Relaxed structures from a DFT study of Y on C's site in C (Fd-3m)

They can include metastable forms and reference structures, such as a clean host or a free molecule. Learned potentials proposed many of the starting structures, and made any amorphous part.

A periodic cell (C255Y, charge +1, net moment 2 μB), relaxed in r2SCAN:
256
Lattice="-7.1201 7.1201 7.1201 7.1201 -7.1201 7.1201 7.1201 7.1201 -7.1201" pbc="T T T"
C 7.113 5.346 -5.342
C 5.338 7.121 -5.338
C 6.227 4.45 -4.452
C 4.45 6.23 -4.449
C 3.563 3.561 -3.56
C 10.633 3.599 -3.56
C 5.339 5.339 -3.563
C 3.566 7.126 -3.56
C 2.68 2.675 -2.665
C 4.453 4.449 -2.673
C 8.005 4.449 -2.676
C 2.684 6.245 -2.67
C 6.23 6.228 -2.676
C 4.453 8.012 -2.674
C 3.563 1.78 -1.78
C 5.342 3.549 -1.791
C 1.808 3.575 -1.763
C 8.895 3.558 -1.78
C 3.567 5.344 -1.783
C 7.12 5.331 -1.792
C 1.785 7.129 -1.779
C 5.341 7.117 -1.788
C 3.559 8.901 -1.785
C 10.646 1.764 -1.746
C 2.671 0.895 -0.89
C 9.759 0.892 -0.856
C 4.453 2.667 -0.891
C 8.006 2.663 -0.889
C 6.23 4.427 -0.912
C 2.685 4.458 -0.881
C 0.898 6.25 -0.878
C 4.454 6.223 -0.901
C 8.018 6.218 -0.909
C 2.669 8.014 -0.896
C 6.235 8.001 -0.905
C 4.446 9.792 -0.901
C 2.661 11.577 -0.903
C 0.94 2.686 -0.835
C 3.558 0.006 -0.005
C 7.117 -0.001 0.003
C 10.673 -0.005 0.013
C 1.803 1.785 0.026
C 5.34 1.778 -0.001
C 8.884 1.775 0.017
C 7.121 3.548 -0.009
C 0.012 3.582 0.036
C 3.567 3.557 0.004
C 1.785 5.347 0.008
C 5.343 5.301 -0.038
C 8.905 5.332 -0.007
C 0 7.132 0.009
C 3.559 7.116 -0.008
C 7.132 7.096 -0.036
C 1.759 8.902 -0.02
C 5.338 8.893 -0.017
C 3.547 10.689 -0.023
C 6.232 6.158 0.819
C 2.624 9.799 0.844
C 2.661 -0.877 0.883
C 6.227 -0.886 0.89
C 9.786 -0.894 0.897
C 13.345 -0.889 0.892
C 0.89 0.895 0.896
C 4.45 0.892 0.889
C 8.001 0.889 0.9
C 11.567 0.889 0.898
C -0.887 2.677 0.904
C 2.683 2.67 0.904
C 6.23 2.664 0.888
C 9.788 2.666 0.896
C 4.454 4.438 0.884
C 8.018 4.43 0.879
C 0.898 4.461 0.91
C 2.673 6.231 0.893
C -0.89 6.252 0.913
C 0.885 8.016 0.891
C 4.456 8.001 0.869
C 0.876 11.578 0.882
C 5.356 7.03 1.699
C 3.512 8.901 1.741
C 3.547 -1.756 1.771
C 7.119 -1.778 1.784
C 10.679 -1.783 1.783
C 1.775 0.007 1.78
C 5.339 0.004 1.78
C 8.897 0.001 1.784
C 0 1.783 1.786
C 3.566 1.781 1.786
C 7.116 1.777 1.784
C 10.68 1.779 1.784
C -1.779 3.563 1.788
C 1.785 3.561 1.79
C 5.342 3.552 1.777
C 8.905 3.551 1.78
C 0 5.349 1.793
C 3.559 5.331 1.778
C 7.132 5.304 1.758
C -1.779 7.131 1.791
C 1.775 7.12 1.782
C -0.004 8.904 1.781
C -1.782 10.677 1.783
C 1.756 10.691 1.769
C 6.479 7.68 2.359
C 4.161 10.037 2.423
C 6.223 -2.651 2.689
C 9.793 -2.668 2.674
C 2.624 -2.624 2.662
C 0.878 -0.878 2.668
C 4.446 -0.879 2.669
C 8.013 -0.884 2.675
C -0.892 0.892 2.671
C 2.67 0.893 2.671
C 6.229 0.892 2.672
C 9.79 0.891 2.672
C -2.667 2.668 2.673
C 0.89 2.67 2.674
C 4.453 2.667 2.672
C 8.01 2.666 2.67
C 2.668 4.444 2.674
C 6.233 4.436 2.663
C -0.89 4.452 2.676
C -2.668 6.232 2.673
C 0.886 6.23 2.677
C 4.45 6.208 2.664
C 8.06 6.175 2.655
C -0.892 8.015 2.675
C 2.655 8.007 2.675
C -2.669 9.789 2.671
C 0.881 9.793 2.667
C 7.162 7.052 3.522
C 7.174 -3.49 3.615
C 1.759 -1.76 3.559
C 5.338 -1.763 3.568
C 8.925 -1.753 3.565
C -0.005 0.004 3.557
C 3.559 0.005 3.559
C 7.121 0.006 3.562
C -1.779 1.78 3.56
C 1.78 1.781 3.56
C 5.341 1.78 3.56
C 8.9 1.78 3.559
C -3.554 3.554 3.559
C -0.004 3.557 3.563
C 3.56 3.556 3.561
C 7.12 3.554 3.557
C -1.78 5.341 3.563
C 1.764 5.323 3.565
C 5.338 5.327 3.554
C 8.923 5.314 3.555
C -3.557 7.12 3.56
C -0.002 7.121 3.564
C 3.526 7.086 3.576
C -1.78 8.9 3.56
C 1.771 8.9 3.561
C -0.004 10.68 3.557
C 2.669 -0.884 4.447
C 0.891 0.89 4.446
C 4.453 0.894 4.448
C -0.891 2.668 4.448
C 2.67 2.668 4.449
C 6.228 2.669 4.448
C 9.79 2.67 4.447
C 8.01 4.445 4.445
C -2.67 4.451 4.448
C 2.639 6.197 4.448
C 6.222 6.216 4.44
C -2.669 8.011 4.449
C -0.892 9.785 4.446
C 4.456 -2.648 4.459
C 8.063 -2.613 4.469
C 6.235 -0.875 4.459
C 8.011 0.894 4.45
C 0.881 4.441 4.451
C 4.447 4.442 4.451
C -0.892 6.23 4.452
C 0.884 8.007 4.454
C 2.655 9.785 4.453
C 4.28 7.861 4.599
C 6.479 -4.139 4.78
C 3.559 -1.772 5.344
C 1.785 0 5.331
C 5.341 0.008 5.343
C 0.001 1.778 5.334
C 3.566 1.78 5.334
C 7.115 1.783 5.336
C -1.781 3.56 5.336
C 1.777 3.556 5.34
C 5.338 3.558 5.339
C 8.895 3.56 5.333
C -3.562 5.345 5.335
C -0.003 5.337 5.341
C 3.553 5.327 5.345
C 7.116 5.338 5.336
C -1.781 7.124 5.336
C 1.768 7.114 5.347
C -0.002 8.897 5.339
C 7.162 -5.301 5.408
C 5.356 -3.479 5.43
C 7.132 -1.744 5.364
C 5.313 7.094 5.366
C 6.222 -6.22 6.244
C 2.673 -2.673 6.229
C 4.454 -0.879 6.237
C 2.684 0.89 6.215
C 6.23 0.896 6.233
C 0.893 2.665 6.224
C 4.45 2.669 6.23
C 7.998 2.672 6.219
C -0.894 4.45 6.227
C 2.666 4.443 6.234
C 6.225 4.448 6.229
C -2.673 6.24 6.22
C 0.883 6.226 6.235
C 8.002 6.235 6.225
C -0.892 8.009 6.23
C 4.45 -4.443 6.252
C 6.232 -2.599 6.303
C 4.449 6.202 6.258
C 7.117 -7.116 7.122
C 5.338 -5.334 7.134
C 3.559 -3.558 7.13
C 3.567 0.003 7.116
C 1.805 1.775 7.093
C 5.339 1.783 7.121
C -0.001 3.557 7.118
C 3.559 3.557 7.123
C 7.113 3.562 7.115
C -5.347 5.346 7.114
C 1.776 5.337 7.124
C 5.335 5.327 7.134
C -1.782 5.358 7.103
C 5.343 -1.742 7.159
C 4.454 -2.664 8.022
C 2.685 -0.899 8.002
C 0.943 0.871 7.953
C 4.453 0.893 8.011
C -0.897 2.652 7.991
C 2.673 2.666 8.008
C 6.227 2.672 8.01
C 0.885 4.445 8.015
C 4.449 4.442 8.018
C -2.684 4.492 7.968
C 0.054 1.725 8.83
C 3.567 -1.784 8.903
C 1.808 -0.017 8.885
C 3.563 1.78 8.899
C -1.806 3.6 8.861
C 1.778 3.558 8.902
C 2.683 -2.684 9.79
C 2.68 0.885 9.785
C 0.903 2.658 9.802
Y -1.552 1.872 10.588
C 1.792 1.779 10.681
C 2.671 -0.89 11.565
C 0.894 0.902 11.558
C 1.774 0.003 12.457

A periodic cell (C255Y, charge +1, net moment 2 μB), relaxed in HSE06:
256
Lattice="-7.0907 7.0907 7.0907 7.0907 -7.0907 7.0907 7.0907 7.0907 -7.0907" pbc="T T T"
C 7.083 5.323 -5.319
C 5.315 7.091 -5.316
C 6.2 4.432 -4.433
C 4.431 6.204 -4.431
C 7.964 6.216 -4.433
C 3.547 3.546 -3.545
C 10.586 3.585 -3.542
C 5.317 5.317 -3.548
C 8.841 5.339 -3.545
C 3.551 7.097 -3.545
C 7.085 7.095 -3.547
C 3.551 10.629 -3.546
C 2.667 2.663 -2.654
C 9.735 2.654 -2.654
C 4.433 4.43 -2.662
C 7.971 4.431 -2.664
C 2.672 6.219 -2.658
C 6.203 6.202 -2.664
C 4.434 7.979 -2.662
C 3.547 1.772 -1.772
C 5.318 3.534 -1.783
C 8.858 3.544 -1.772
C 1.798 3.559 -1.756
C 3.551 5.321 -1.775
C 7.089 5.309 -1.783
C 1.777 7.099 -1.772
C 5.318 7.087 -1.78
C 3.544 8.864 -1.777
C 10.603 1.758 -1.739
C 2.659 0.891 -0.885
C 6.202 0.885 -0.886
C 9.72 0.888 -0.854
C 4.433 2.655 -0.887
C 7.973 2.652 -0.885
C 2.673 4.439 -0.877
C 6.204 4.409 -0.908
C 9.751 4.428 -0.887
C 0.893 6.223 -0.874
C 4.435 6.197 -0.896
C 7.984 6.192 -0.905
C 2.657 7.98 -0.892
C 6.208 7.968 -0.9
C 4.427 9.751 -0.897
C 2.649 11.529 -0.899
C 0.934 2.673 -0.831
C -0.004 0.003 0.004
C 3.543 0.005 -0.004
C 7.087 -0.001 0.003
C 10.63 -0.005 0.012
C 1.795 1.776 0.027
C 5.318 1.77 -0.001
C 8.847 1.768 0.017
C 3.551 3.541 0.004
C 7.09 3.533 -0.008
C 0.01 3.566 0.035
C 1.777 5.324 0.008
C 5.319 5.278 -0.038
C 8.867 5.31 -0.006
C -0.001 7.102 0.009
C 3.543 7.086 -0.007
C 7.101 7.067 -0.034
C 1.751 8.864 -0.02
C 5.314 8.855 -0.016
C 3.532 10.644 -0.023
C 1.765 12.414 -0.005
C 6.206 6.132 0.817
C 2.612 9.758 0.841
C 2.649 -0.873 0.88
C 6.2 -0.883 0.887
C 9.745 -0.89 0.893
C 13.289 -0.886 0.889
C 0.886 0.891 0.893
C 4.431 0.888 0.886
C 7.968 0.885 0.896
C 11.519 0.885 0.894
C -0.884 2.665 0.9
C 2.671 2.659 0.901
C 6.204 2.653 0.885
C 9.747 2.655 0.893
C 0.893 4.442 0.906
C 4.434 4.42 0.881
C 7.984 4.412 0.876
C -0.887 6.226 0.91
C 2.66 6.205 0.89
C 0.88 7.982 0.888
C 4.437 7.968 0.866
C 0.872 11.53 0.879
C 5.329 7 1.692
C 3.495 8.861 1.733
C 7.089 -1.771 1.776
C 10.635 -1.775 1.775
C 3.532 -1.75 1.765
C 1.767 0.006 1.774
C 5.316 0.003 1.773
C 8.86 0 1.776
C -0.001 1.775 1.779
C 3.551 1.773 1.78
C 7.086 1.77 1.776
C 10.635 1.771 1.777
C -1.772 3.548 1.781
C 1.777 3.545 1.782
C 5.319 3.537 1.771
C 8.867 3.536 1.773
C -0.001 5.326 1.785
C 3.543 5.308 1.771
C 7.101 5.283 1.753
C -1.772 7.101 1.784
C 1.767 7.09 1.775
C -0.005 8.866 1.774
C -1.776 10.633 1.776
C 1.748 10.647 1.762
C 6.453 7.645 2.351
C 4.133 10.004 2.405
C 8.025 6.15 2.645
C 9.752 -2.657 2.663
C 2.612 -2.614 2.651
C 6.196 -2.641 2.677
C 4.427 -0.876 2.658
C 7.979 -0.881 2.664
C -0.889 0.888 2.661
C 2.658 0.889 2.66
C 6.202 0.888 2.661
C 9.749 0.887 2.661
C -2.657 2.656 2.662
C 0.886 2.659 2.663
C 4.434 2.656 2.662
C 7.976 2.655 2.659
C -0.887 4.433 2.665
C 2.657 4.425 2.664
C 6.207 4.418 2.653
C 9.762 4.417 2.659
C -2.658 6.206 2.663
C 0.882 6.204 2.667
C 4.43 6.183 2.653
C -0.889 7.981 2.665
C 2.644 7.972 2.665
C -2.659 9.748 2.661
C 0.877 9.752 2.657
C 3.544 0.005 3.545
C 7.091 0.005 3.548
C -1.773 1.773 3.546
C 1.772 1.773 3.546
C 5.318 1.773 3.546
C 8.863 1.772 3.545
C -0.005 3.542 3.549
C 3.545 3.542 3.547
C 7.09 3.54 3.543
C -1.773 5.319 3.548
C 5.316 5.305 3.541
C 8.886 5.291 3.542
C 7.132 7.022 3.513
C -3.543 7.09 3.546
C -0.003 7.091 3.549
C -1.774 8.863 3.546
C 1.763 8.863 3.546
C -0.005 10.635 3.543
C 7.146 -3.475 3.599
C 5.314 -1.756 3.554
C 8.887 -1.746 3.55
C 1.756 5.301 3.55
C 3.513 7.057 3.56
C 4.437 -2.639 4.441
C 2.657 -0.881 4.429
C 6.208 -0.872 4.441
C 0.886 0.886 4.428
C 4.434 0.89 4.43
C 7.977 0.89 4.432
C -0.888 2.657 4.43
C 2.659 2.657 4.432
C 6.201 2.657 4.43
C 9.749 2.658 4.429
C -2.66 4.432 4.43
C 0.877 4.422 4.433
C 4.428 4.424 4.433
C 7.977 4.426 4.427
C -0.889 6.204 4.434
C 2.63 6.173 4.43
C 6.196 6.19 4.425
C -2.659 7.978 4.431
C 0.88 7.973 4.436
C -0.889 9.744 4.428
C 8.029 -2.603 4.452
C 4.274 7.838 4.571
C 6.453 -4.124 4.764
C 3.543 -1.765 5.323
C 7.101 -1.739 5.342
C 1.777 -0.001 5.31
C 5.318 0.008 5.322
C 0 1.771 5.313
C 3.551 1.773 5.312
C 7.085 1.775 5.314
C -1.774 3.545 5.315
C 1.769 3.542 5.318
C 5.315 3.543 5.318
C 8.857 3.544 5.312
C -3.548 5.322 5.313
C -0.003 5.315 5.319
C 3.539 5.306 5.323
C 7.087 5.315 5.315
C -1.774 7.094 5.315
C 1.762 7.085 5.324
C 5.293 7.065 5.344
C -0.003 8.86 5.318
C 7.133 -5.285 5.387
C 5.329 -3.464 5.409
C 6.196 -6.197 6.219
C 4.43 -4.426 6.226
C 4.435 -0.876 6.212
C 2.672 0.886 6.19
C 6.203 0.892 6.207
C 0.888 2.654 6.199
C 4.431 2.658 6.205
C 7.964 2.661 6.193
C -0.89 4.432 6.201
C 2.654 4.425 6.208
C 6.198 4.429 6.205
C -2.662 6.215 6.194
C 0.88 6.2 6.209
C 4.431 6.178 6.231
C 7.968 6.209 6.2
C 6.206 -2.589 6.277
C 5.316 -5.313 7.104
C 3.543 -3.543 7.101
C 5.319 -1.735 7.131
C 3.551 0.003 7.088
C 1.797 1.768 7.064
C 5.317 1.775 7.092
C -0.001 3.542 7.089
C 3.544 3.543 7.094
C 7.083 3.546 7.086
C -1.775 5.336 7.073
C 1.769 5.315 7.094
C 5.313 5.304 7.105
C 0.938 0.866 7.921
C -2.675 4.474 7.935
C 4.434 -2.653 7.989
C 2.673 -0.896 7.97
C 4.433 0.889 7.979
C -0.894 2.641 7.959
C 2.661 2.655 7.975
C 6.2 2.66 7.977
C 0.881 4.427 7.982
C 4.43 4.424 7.985
C 1.798 -0.017 8.85
C 0.055 1.719 8.794
C -1.799 3.588 8.821
C 3.551 -1.777 8.868
C 3.547 1.773 8.863
C 1.77 3.544 8.865
C 2.667 0.881 9.746
C 0.898 2.647 9.762
Y -1.534 1.886 10.523
C 1.784 1.771 10.638
C 2.659 -0.887 11.518
C 0.888 0.897 11.512
C 1.767 0.002 12.407

A periodic cell (C255Y, charge +1), relaxed in HSE06:
256
Lattice="-7.0907 7.0907 7.0907 7.0907 -7.0907 7.0907 7.0907 7.0907 -7.0907" pbc="T T T"
C 7.092 7.087 -7.083
C 6.199 6.201 -6.199
C 7.08 5.323 -5.318
C 5.316 7.09 -5.314
C 9.689 4.488 -4.455
C 6.199 4.431 -4.431
C 4.432 6.204 -4.43
C 7.961 6.218 -4.432
C 4.433 9.747 -4.43
C 10.562 3.598 -3.583
C 3.55 3.546 -3.543
C 7.084 3.546 -3.547
C 5.317 5.318 -3.545
C 8.835 5.343 -3.547
C 3.551 7.096 -3.545
C 7.083 7.096 -3.545
C 3.549 10.631 -3.548
C 2.672 2.662 -2.652
C 4.435 4.431 -2.659
C 7.97 4.433 -2.662
C 2.674 6.218 -2.658
C 6.203 6.204 -2.66
C 4.434 7.979 -2.661
C 3.552 1.773 -1.77
C 5.32 3.54 -1.777
C 8.861 3.543 -1.776
C 3.555 5.323 -1.772
C 7.089 5.314 -1.776
C 1.777 7.098 -1.775
C 5.318 7.09 -1.776
C 3.542 8.864 -1.78
C 1.81 3.558 -1.75
C 2.668 0.889 -0.882
C 6.203 0.886 -0.887
C 9.722 0.883 -0.859
C 13.297 0.881 -0.867
C 4.437 2.658 -0.885
C 7.975 2.654 -0.886
C 2.68 4.44 -0.873
C 6.205 4.42 -0.896
C 9.753 4.426 -0.89
C 0.896 6.222 -0.876
C 4.436 6.201 -0.891
C 7.98 6.199 -0.893
C 2.655 7.98 -0.896
C 6.205 7.973 -0.893
C 4.425 9.752 -0.9
C 2.646 11.531 -0.907
C 0.955 2.666 -0.816
C 3.547 0.007 -0.005
C 7.088 0 0.002
C 10.632 -0.009 0.012
C 1.808 1.772 0.036
C 5.321 1.772 0
C 8.85 1.768 0.013
C 3.557 3.544 0.009
C 7.092 3.54 -0.004
C 0.022 3.558 0.039
C 1.78 5.323 0.008
C 5.322 5.298 -0.018
C 8.866 5.314 -0.003
C -0.003 7.098 0.005
C 3.543 7.087 -0.008
C 7.093 7.082 -0.011
C 1.736 8.862 -0.035
C 5.311 8.86 -0.013
C 3.522 10.649 -0.038
C 1.764 12.414 -0.008
C 2.589 9.757 0.817
C 2.648 -0.869 0.876
C 6.2 -0.882 0.884
C 9.746 -0.891 0.893
C 0.889 0.889 0.896
C 4.434 0.889 0.887
C 7.969 0.885 0.894
C 11.52 0.882 0.894
C -0.881 2.662 0.9
C 2.679 2.659 0.907
C 6.206 2.657 0.886
C 9.749 2.654 0.888
C 0.898 4.44 0.908
C 4.437 4.426 0.886
C 7.981 4.423 0.882
C -0.886 6.218 0.902
C 2.662 6.204 0.89
C 6.2 6.168 0.852
C 0.876 7.98 0.883
C 4.429 7.972 0.868
C 0.864 11.531 0.874
C 5.33 7.043 1.739
C 3.464 8.859 1.693
C 7.09 -1.772 1.773
C 10.637 -1.776 1.776
C 3.527 -1.741 1.755
C 1.767 0.007 1.776
C 5.318 0.005 1.771
C 8.861 0 1.775
C 0.002 1.773 1.781
C 3.555 1.774 1.783
C 7.088 1.771 1.775
C 10.636 1.771 1.774
C -1.772 3.546 1.779
C 1.78 3.544 1.785
C 5.321 3.542 1.774
C 8.867 3.54 1.771
C 0 5.323 1.783
C 3.546 5.31 1.774
C 7.096 5.303 1.767
C -1.774 7.096 1.78
C 1.764 7.087 1.771
C -0.008 8.864 1.771
C -1.776 10.631 1.777
C 1.734 10.649 1.75
C 4.073 10.032 2.302
C 6.35 7.782 2.513
C 9.755 -2.658 2.663
C 6.193 -2.643 2.671
C 4.426 -0.874 2.654
C 7.979 -0.882 2.663
C -0.89 0.888 2.662
C 2.659 0.889 2.662
C 6.203 0.889 2.66
C 9.75 0.886 2.66
C 0.887 2.658 2.665
C 4.435 2.657 2.664
C 7.977 2.657 2.657
C -0.887 4.431 2.664
C 2.658 4.426 2.666
C 6.206 4.425 2.657
C 9.76 4.42 2.658
C -2.658 6.204 2.66
C 0.88 6.201 2.665
C 4.429 6.188 2.657
C 8.011 6.168 2.663
C -0.89 7.979 2.662
C 2.639 7.972 2.657
C -2.658 9.747 2.661
C 0.872 9.752 2.653
C 5.317 -1.755 3.546
C 8.89 -1.748 3.548
C 3.543 0.005 3.546
C 7.092 0.005 3.545
C -1.773 1.773 3.546
C 1.772 1.772 3.549
C 5.317 1.773 3.546
C 8.863 1.772 3.542
C -0.005 3.54 3.549
C 3.545 3.542 3.549
C 7.089 3.542 3.542
C -1.773 5.318 3.546
C 5.317 5.309 3.546
C 8.881 5.298 3.541
C 7.124 7.043 3.533
C -3.543 7.09 3.545
C -0.004 7.09 3.547
C -1.773 8.863 3.546
C 1.759 8.86 3.539
C 7.164 -3.493 3.584
C 1.754 5.298 3.55
C 3.511 7.044 3.558
C 4.442 -2.643 4.421
C 2.656 -0.882 4.428
C 6.209 -0.874 4.437
C 0.885 0.886 4.432
C 4.432 0.889 4.431
C 7.976 0.889 4.429
C -0.889 2.656 4.431
C 2.658 2.657 4.434
C 6.199 2.657 4.428
C 9.748 2.658 4.426
C -2.659 4.431 4.428
C 0.875 4.42 4.433
C 4.429 4.425 4.434
C 7.977 4.426 4.426
C -4.427 6.201 4.427
C -0.889 6.204 4.431
C 2.624 6.168 4.429
C 6.206 6.188 4.434
C -2.657 7.979 4.429
C 0.879 7.973 4.434
C -0.888 9.747 4.43
C 2.644 9.74 4.42
C 8.037 -2.603 4.455
C 4.285 7.782 4.578
C 6.561 -4.149 4.79
C 3.545 -1.772 5.319
C 7.108 -1.741 5.336
C 1.774 0 5.317
C 5.317 0.005 5.32
C -0.002 1.771 5.317
C 3.547 1.771 5.316
C 7.08 1.774 5.309
C -1.775 3.546 5.313
C 1.768 3.54 5.32
C 5.314 3.542 5.318
C 8.854 3.544 5.306
C -3.546 5.323 5.308
C -0.004 5.314 5.317
C 3.538 5.303 5.325
C 7.089 5.31 5.317
C -5.311 7.087 5.32
C -1.773 7.096 5.312
C 1.76 7.082 5.322
C 3.52 8.829 5.343
C -0.002 8.862 5.317
C 7.17 -5.323 5.399
C 5.356 -3.493 5.392
C 5.305 7.044 5.352
C 4.443 -4.441 6.219
C 4.435 -0.882 6.207
C 2.666 0.885 6.197
C 6.201 0.889 6.205
C 0.885 2.654 6.203
C 4.429 2.657 6.205
C 7.956 2.659 6.185
C -0.891 4.433 6.199
C 2.654 4.423 6.209
C 6.197 4.426 6.205
C -2.661 6.218 6.189
C 0.879 6.199 6.208
C 4.434 6.168 6.239
C 7.973 6.204 6.201
C 6.227 -2.603 6.265
C 5.324 -5.322 7.104
C 3.548 -3.547 7.092
C 5.319 -1.748 7.118
C 3.547 0 7.089
C 1.785 1.768 7.078
C 5.314 1.772 7.091
C -0.004 3.543 7.09
C 3.543 3.54 7.095
C 7.078 3.544 7.083
C -1.775 5.343 7.064
C 1.769 5.314 7.094
C 5.313 5.298 7.109
C -2.683 4.488 7.917
C 4.435 -2.658 7.983
C 2.665 -0.891 7.974
C 0.913 0.883 7.95
C 4.431 0.886 7.978
C -0.899 2.65 7.963
C 2.66 2.654 7.978
C 6.198 2.658 7.976
C 0.882 4.426 7.981
C 4.43 4.42 7.988
C 0.024 1.738 8.839
C -1.812 3.598 8.79
C 3.548 -1.776 8.865
C 1.784 -0.009 8.86
C 3.546 1.771 8.865
C 1.774 3.543 8.867
C 2.665 0.882 9.749
C 0.9 2.65 9.762
C 1.785 1.769 10.643
Y -1.773 2.096 10.636
C 0.905 0.881 11.525
